Relaxed structures: P4mm BaTiO3(110) on Pnma MoO3(100)

2 cells of BaTiO3(110) on 3 of MoO3(100), with [001] along [001]; the film is strained by −1.7% and −3.4% in the plane and +2.3% along its normal. The learned potential PET-MAD placed the film on the substrate, for up to three pairs of terminations. DFT then relaxed up to 6 Å on each side of the interface, with the rest of the substrate held and the rest of the film rigid, and the same atoms of each slab alone.

The interface (14 Ba, 18 Mo, 96 O and 14 Ti atoms), relaxed in r2SCAN+rVV10:
142
Lattice="0 3.9015 0 -11.0606 0 0 0 0 56" pbc="T T F"
O -10.141 0.112 7.31
O -6.455 0.112 7.31
O -2.768 0.112 7.31
Mo -10.141 0.282 8.967
Mo -6.454 0.282 8.967
Mo -2.768 0.282 8.967
O -10.143 2.015 9.183
O -6.456 2.015 9.183
O -2.769 2.015 9.183
O -8.299 3.886 9.508
O -4.612 3.886 9.508
O -0.925 3.886 9.508
O -10.143 0.001 11.345
O -6.456 0.001 11.345
O -2.77 0.001 11.345
O -8.3 1.88 11.644
O -4.614 1.88 11.644
O -0.927 1.88 11.644
Mo -8.297 3.609 11.872
Mo -4.61 3.609 11.872
Mo -0.923 3.609 11.872
O -8.296 3.767 13.537
O -4.609 3.767 13.537
O -0.922 3.767 13.537
O -10.139 1.817 14.132
O -6.452 1.817 14.132
O -2.765 1.817 14.132
Mo -10.139 1.651 15.798
Mo -6.452 1.651 15.798
Mo -2.765 1.651 15.798
O -10.139 3.819 16.02
O -6.452 3.819 16.02
O -2.765 3.819 16.02
O -8.296 1.95 16.328
O -4.609 1.95 16.328
O -0.922 1.95 16.328
O -10.139 1.951 18.149
O -6.452 1.951 18.149
O -2.765 1.951 18.149
O -8.296 0.082 18.457
O -4.609 0.082 18.457
O -0.922 0.082 18.457
Mo -8.296 2.25 18.679
Mo -4.609 2.25 18.679
Mo -0.922 2.25 18.679
O -8.296 2.085 20.345
O -4.609 2.085 20.345
O -0.922 2.085 20.345
O -10.139 0.134 20.94
O -6.452 0.134 20.94
O -2.765 0.134 20.94
Mo -10.142 0.298 22.6
Mo -6.463 0.308 22.599
Mo -2.76 0.303 22.601
O -10.148 2.029 22.834
O -6.469 2.037 22.812
O -2.75 2.034 22.82
O -8.314 0.006 23.142
O -4.607 0.013 23.107
O -0.913 0.004 23.164
O -6.462 3.896 24.884
O -2.765 3.9 24.947
O -10.14 3.899 25.049
O -4.608 1.868 25.232
O -8.302 1.878 25.303
O -0.919 1.878 25.304
Mo -4.623 3.608 25.444
Mo -8.274 3.614 25.513
Mo -0.934 3.609 25.508
O -4.758 3.779 27.092
O -8.043 3.78 27.163
O -1.05 3.784 27.175
O -10.08 1.858 28.86
O -4.587 1.855 28.923
Ba -5.969 3.807 29.89
Ba -0.42 3.809 29.949
O -8.587 3.808 30.12
O -3.044 3.807 30.09
Ti -8.926 1.857 30.177
Ti -3.391 1.856 30.198
O -7.229 1.856 31.47
O -1.707 1.856 31.488
O -10.073 1.856 31.574
O -4.528 1.855 31.598
Ti -6.072 1.859 32.934
Ti -0.539 1.86 32.948
Ba -8.743 3.809 32.982
O -5.933 3.805 32.951
Ba -3.217 3.808 32.992
O -0.4 3.805 32.957
O -7.326 1.854 34.345
O -10.081 1.854 34.431
O -4.551 1.854 34.436
O -1.792 1.854 34.351
Ti -8.839 1.874 35.829
Ti -3.308 1.874 35.829
O -8.683 3.797 35.829
Ba -6.002 3.812 35.827
O -3.153 3.797 35.829
Ba -0.472 3.812 35.827
O -10.075 1.851 37.236
O -4.545 1.851 37.236
O -7.311 1.851 37.298
O -1.781 1.851 37.298
Ti -6.073 1.874 38.705
Ti -0.543 1.874 38.705
Ba -8.767 3.812 38.703
O -5.918 3.797 38.704
Ba -3.237 3.812 38.703
O -0.387 3.797 38.704
O -7.31 1.851 40.112
O -1.78 1.851 40.112
O -10.076 1.851 40.173
O -4.546 1.851 40.173
Ti -8.839 1.874 41.581
Ti -3.308 1.874 41.581
O -8.683 3.797 41.58
Ba -6.002 3.812 41.579
O -3.153 3.797 41.58
Ba -0.472 3.812 41.579
O -10.075 1.851 42.988
O -7.311 1.851 43.049
O -4.545 1.851 42.988
O -1.781 1.851 43.049
Ba -8.756 3.807 44.416
Ba -3.226 3.807 44.416
Ti -6.082 1.863 44.475
Ti -0.551 1.863 44.475
O -5.933 3.801 44.464
O -0.403 3.801 44.464
O -10.074 1.852 45.836
O -4.543 1.852 45.836
O -7.248 1.853 45.924
O -1.718 1.853 45.924
Ti -8.95 1.858 47.246
Ti -3.42 1.858 47.246
O -8.582 3.805 47.356
O -3.051 3.805 47.356
Ba -5.976 3.808 47.468
Ba -0.446 3.808 47.468
O -10.145 1.855 48.519
O -4.615 1.855 48.519

The strained slab of P4mm BaTiO3(110) alone (14 Ba, 42 O and 14 Ti atoms), relaxed in r2SCAN+rVV10:
70
Lattice="0 3.9015 0 -11.0606 0 0 0 0 33.6" pbc="T T F"
O -10.124 1.836 6.997
O -4.594 1.836 6.997
Ba -5.945 3.787 8.055
Ba -0.415 3.787 8.055
O -8.554 3.786 8.158
O -3.023 3.786 8.158
Ti -8.919 1.836 8.257
Ti -3.389 1.836 8.257
O -7.218 1.836 9.58
O -1.687 1.835 9.58
O -10.039 1.834 9.676
O -4.509 1.836 9.677
Ti -6.048 1.836 11.037
Ti -0.518 1.843 11.037
O -5.905 3.786 11.042
O -0.375 3.783 11.042
Ba -8.721 3.788 11.076
Ba -3.191 3.789 11.077
O -7.297 1.834 12.443
O -1.767 1.833 12.443
O -10.055 1.833 12.527
O -4.525 1.834 12.527
Ti -8.811 1.853 13.924
Ti -3.281 1.853 13.924
O -8.655 3.777 13.923
Ba -5.974 3.792 13.922
O -3.125 3.777 13.923
Ba -0.444 3.792 13.922
O -10.048 1.831 15.331
O -4.518 1.831 15.331
O -7.284 1.83 15.392
O -1.753 1.83 15.392
Ti -6.046 1.853 16.799
Ti -0.516 1.853 16.799
Ba -8.74 3.792 16.798
O -5.89 3.777 16.799
Ba -3.209 3.792 16.798
O -0.36 3.777 16.799
O -7.283 1.831 18.207
O -1.752 1.831 18.207
O -10.049 1.83 18.268
O -4.519 1.83 18.268
Ti -8.811 1.853 19.675
Ti -3.281 1.853 19.675
O -8.655 3.777 19.675
Ba -5.974 3.792 19.673
O -3.125 3.777 19.675
Ba -0.444 3.792 19.673
O -10.048 1.831 21.082
O -7.284 1.83 21.144
O -4.518 1.831 21.082
O -1.753 1.83 21.144
Ba -8.728 3.787 22.511
Ba -3.198 3.787 22.511
Ti -6.054 1.842 22.57
Ti -0.524 1.842 22.57
O -5.905 3.781 22.558
O -0.375 3.781 22.558
O -10.046 1.832 23.93
O -4.516 1.832 23.93
O -7.22 1.833 24.018
O -1.69 1.833 24.018
Ti -8.923 1.837 25.34
Ti -3.392 1.837 25.34
O -8.554 3.784 25.451
O -3.024 3.784 25.451
Ba -5.948 3.787 25.563
Ba -0.418 3.787 25.563
O -10.118 1.835 26.614
O -4.587 1.835 26.614
